Relaxed structures: Fm-3m Al(100) on Fm-3m HoAs(100)

17 cells of Al(100) on 8 of HoAs(100), with [053] along [001]; the film is strained by −0.6% and −0.6% in the plane and +0.8% along its normal. The learned potential PET-MAD placed the film on the substrate, for up to three pairs of terminations. DFT then relaxed up to 6 Å on each side of the interface, with the rest of the substrate held and the rest of the film rigid, and the same atoms of each slab alone.

The interface (Al102As32Ho32), relaxed in r2SCAN+rVV10:
166
Lattice="8.1507 8.1507 0 -8.1507 8.1507 0 0 0 35.84" pbc="T T F"
As -0.001 0.005 7.118
As -4.076 4.081 7.118
As -0.001 4.081 7.118
As 4.074 4.081 7.118
As -4.076 8.156 7.118
As -0.001 8.156 7.118
As 4.074 8.156 7.118
As -0.001 12.231 7.118
Ho -2.04 2.044 7.262
Ho 2.035 2.044 7.262
Ho -6.116 6.12 7.262
Ho -2.04 6.12 7.262
Ho 2.035 6.12 7.262
Ho 6.11 6.119 7.262
Ho -2.04 10.195 7.262
Ho 2.035 10.195 7.262
Ho -0.001 0.004 10.064
As -2.04 2.042 10.094
As 2.035 2.042 10.094
Ho -4.076 4.079 10.064
Ho -0.001 4.079 10.064
Ho 4.075 4.079 10.064
As -6.115 6.117 10.094
As -2.04 6.117 10.094
As 2.035 6.117 10.094
As 6.111 6.117 10.094
Ho -4.076 8.155 10.064
Ho -0.001 8.155 10.064
Ho 4.075 8.155 10.064
As -2.04 10.192 10.094
As 2.035 10.192 10.094
Ho -0.001 12.23 10.064
As 0.007 0.005 12.933
Ho -2.034 2.042 12.94
As 0.003 4.088 12.934
Ho -2.043 6.119 12.94
As -4.086 8.155 12.937
As -0.003 8.156 12.936
As 4.079 8.152 12.941
As 4.072 12.225 12.931
Ho 2.042 2.053 12.966
As 4.074 4.086 12.968
Ho 2.043 6.119 12.971
Ho -2.046 10.198 12.968
Ho 2.036 10.189 12.963
As -0.002 12.222 12.959
Ho -2.034 14.26 12.969
Ho 2.031 14.258 12.96
Ho -4.08 4.093 15.736
Ho 0.005 4.059 15.742
Ho -4.046 8.148 15.747
Ho 0.013 8.174 15.744
Ho 8.129 8.165 15.737
As -2.022 6.107 15.821
Ho 4.054 8.136 15.755
As 6.095 10.198 15.82
Ho -4.056 12.191 15.836
Ho -0.021 12.274 15.809
As 2.024 2.031 15.911
As -6.101 6.129 15.89
As 2.028 6.115 15.939
As 6.116 6.138 15.903
As -2.035 10.171 15.898
As 2.042 10.204 15.906
Al -1.596 2.258 18.32
Al -2.548 6.109 18.319
Al 2.232 3.208 18.39
Al 2.712 9.483 18.399
Al -3.489 9.952 18.442
Al 1.784 13.312 18.37
Al 3.675 5.595 18.533
Al 1.281 7.049 18.455
Al -2.08 12.343 18.498
Al -0.652 14.731 18.474
Al 0.769 0.787 18.634
Al -1.058 8.495 18.646
Al 0.318 10.956 18.604
Al -0.157 4.606 18.733
Al -4.893 7.581 18.658
Al 5.051 8.031 18.674
Al 4.168 11.899 18.751
Al 1.792 5.13 20.533
Al 5.599 6.081 20.526
Al -6.884 7.034 20.539
Al -5.406 9.497 20.53
Al -1.61 10.443 20.527
Al 2.218 11.395 20.547
Al 0.318 2.719 20.577
Al -2.067 4.185 20.584
Al -4.46 5.655 20.574
Al -0.633 6.592 20.56
Al 3.172 7.553 20.568
Al -3.019 8.027 20.581
Al 7.033 8.5 20.574
Al 0.829 8.973 20.563
Al 4.633 9.932 20.565
Al -3.997 11.855 20.57
Al -0.149 12.829 20.578
Al 0.816 0.817 22.584
Al -1.595 2.267 22.567
Al 2.236 3.228 22.57
Al -0.143 4.665 22.607
Al 3.686 5.628 22.578
Al -2.549 6.107 22.567
Al 1.276 7.053 22.57
Al -4.957 7.559 22.587
Al 5.109 8.011 22.595
Al -1.101 8.516 22.591
Al 2.725 9.472 22.568
Al -3.505 9.937 22.577
Al 0.316 10.899 22.584
Al 4.153 11.862 22.613
Al -2.073 12.339 22.581
Al 1.77 13.299 22.568
Al -0.644 14.744 22.577
Al 0.325 2.75 24.59
Al -2.073 4.188 24.59
Al 1.763 5.147 24.59
Al -4.47 5.627 24.59
Al 5.598 6.106 24.59
Al -0.634 6.585 24.59
Al -6.867 7.065 24.59
Al 3.201 7.544 24.59
Al -3.032 8.024 24.59
Al 7.037 8.503 24.59
Al 0.804 8.983 24.59
Al -5.429 9.462 24.59
Al 4.64 9.942 24.59
Al -1.593 10.421 24.59
Al 2.242 11.38 24.59
Al -3.99 11.859 24.59
Al -0.155 12.818 24.59
Al 0.804 0.832 26.613
Al -1.594 2.271 26.613
Al 2.242 3.229 26.613
Al -0.155 4.668 26.613
Al 3.68 5.627 26.613
Al -2.553 6.106 26.613
Al 1.283 7.065 26.613
Al -4.95 7.545 26.613
Al 5.119 8.024 26.613
Al -1.114 8.503 26.613
Al 2.721 9.462 26.613
Al -3.511 9.942 26.613
Al 0.324 10.901 26.613
Al 4.16 11.86 26.613
Al -2.073 12.339 26.613
Al 1.763 13.298 26.613
Al -0.635 14.736 26.613
Al 0.326 2.748 28.652
Al -2.071 4.187 28.652
Al 1.764 5.146 28.652
Al -4.469 5.625 28.652
Al 5.6 6.104 28.652
Al -0.633 6.584 28.652
Al -6.866 7.063 28.652
Al 3.202 7.543 28.652
Al -3.03 8.022 28.652
Al 7.038 8.502 28.652
Al 0.805 8.981 28.652
Al -5.428 9.461 28.652
Al 4.641 9.94 28.652
Al -1.592 10.42 28.652
Al 2.244 11.379 28.652
Al -3.989 11.858 28.652
Al -0.154 12.817 28.652

The strained slab of Fm-3m Al(100) alone (Al102), relaxed in r2SCAN+rVV10:
102
Lattice="8.1507 8.1507 0 -8.1507 8.1507 0 0 0 24" pbc="T T F"
Al 0.808 0.832 6.859
Al -1.589 2.271 6.859
Al 2.246 3.23 6.859
Al -0.151 4.668 6.859
Al 3.685 5.627 6.859
Al -2.548 6.106 6.859
Al 1.288 7.065 6.859
Al -4.945 7.545 6.859
Al 5.123 8.024 6.859
Al -1.11 8.504 6.859
Al 2.726 9.463 6.859
Al -3.507 9.942 6.859
Al 0.329 10.901 6.859
Al 4.164 11.86 6.859
Al -2.068 12.339 6.859
Al 1.767 13.298 6.859
Al -0.63 14.737 6.859
Al 0.328 2.75 8.939
Al -2.069 4.189 8.939
Al 1.767 5.147 8.939
Al -4.466 5.627 8.939
Al 5.602 6.106 8.939
Al -0.63 6.586 8.939
Al -6.863 7.065 8.939
Al 3.205 7.545 8.939
Al -3.028 8.024 8.939
Al 7.041 8.504 8.939
Al 0.808 8.983 8.939
Al -5.425 9.463 8.939
Al 4.644 9.942 8.939
Al -1.589 10.421 8.939
Al 2.246 11.38 8.939
Al -3.987 11.86 8.939
Al -0.151 12.819 8.939
Al 0.808 0.833 11.01
Al -1.589 2.271 11.01
Al 2.246 3.23 11.01
Al -0.151 4.668 11.01
Al 3.684 5.627 11.01
Al -2.548 6.106 11.011
Al 1.287 7.065 11.01
Al -4.946 7.545 11.011
Al 5.123 8.024 11.01
Al -1.11 8.504 11.011
Al 2.726 9.463 11.011
Al -3.507 9.942 11.01
Al 0.328 10.901 11.01
Al 4.164 11.86 11.01
Al -2.069 12.339 11.01
Al 1.767 13.298 11.01
Al -0.631 14.737 11.011
Al 0.328 2.75 13.014
Al -2.069 4.189 13.014
Al 1.766 5.147 13.014
Al -4.466 5.627 13.014
Al 5.602 6.106 13.014
Al -0.631 6.586 13.014
Al -6.864 7.065 13.014
Al 3.205 7.545 13.014
Al -3.028 8.024 13.014
Al 7.04 8.504 13.014
Al 0.808 8.983 13.014
Al -5.425 9.463 13.014
Al 4.643 9.942 13.014
Al -1.59 10.421 13.014
Al 2.246 11.38 13.014
Al -3.987 11.86 13.014
Al -0.151 12.819 13.014
Al 0.807 0.833 15.038
Al -1.59 2.271 15.038
Al 2.246 3.23 15.038
Al -0.152 4.668 15.038
Al 3.684 5.627 15.038
Al -2.549 6.107 15.038
Al 1.287 7.066 15.038
Al -4.946 7.545 15.038
Al 5.122 8.024 15.038
Al -1.11 8.504 15.038
Al 2.725 9.463 15.038
Al -3.508 9.942 15.038
Al 0.328 10.901 15.038
Al 4.163 11.86 15.038
Al -2.069 12.339 15.038
Al 1.766 13.298 15.038
Al -0.631 14.737 15.038
Al 0.329 2.749 17.077
Al -2.068 4.187 17.077
Al 1.768 5.146 17.077
Al -4.465 5.625 17.077
Al 5.603 6.105 17.077
Al -0.629 6.584 17.077
Al -6.862 7.064 17.077
Al 3.206 7.543 17.077
Al -3.027 8.023 17.077
Al 7.042 8.502 17.077
Al 0.809 8.982 17.077
Al -5.424 9.461 17.077
Al 4.644 9.941 17.077
Al -1.588 10.42 17.077
Al 2.247 11.379 17.077
Al -3.986 11.858 17.077
Al -0.15 12.817 17.077
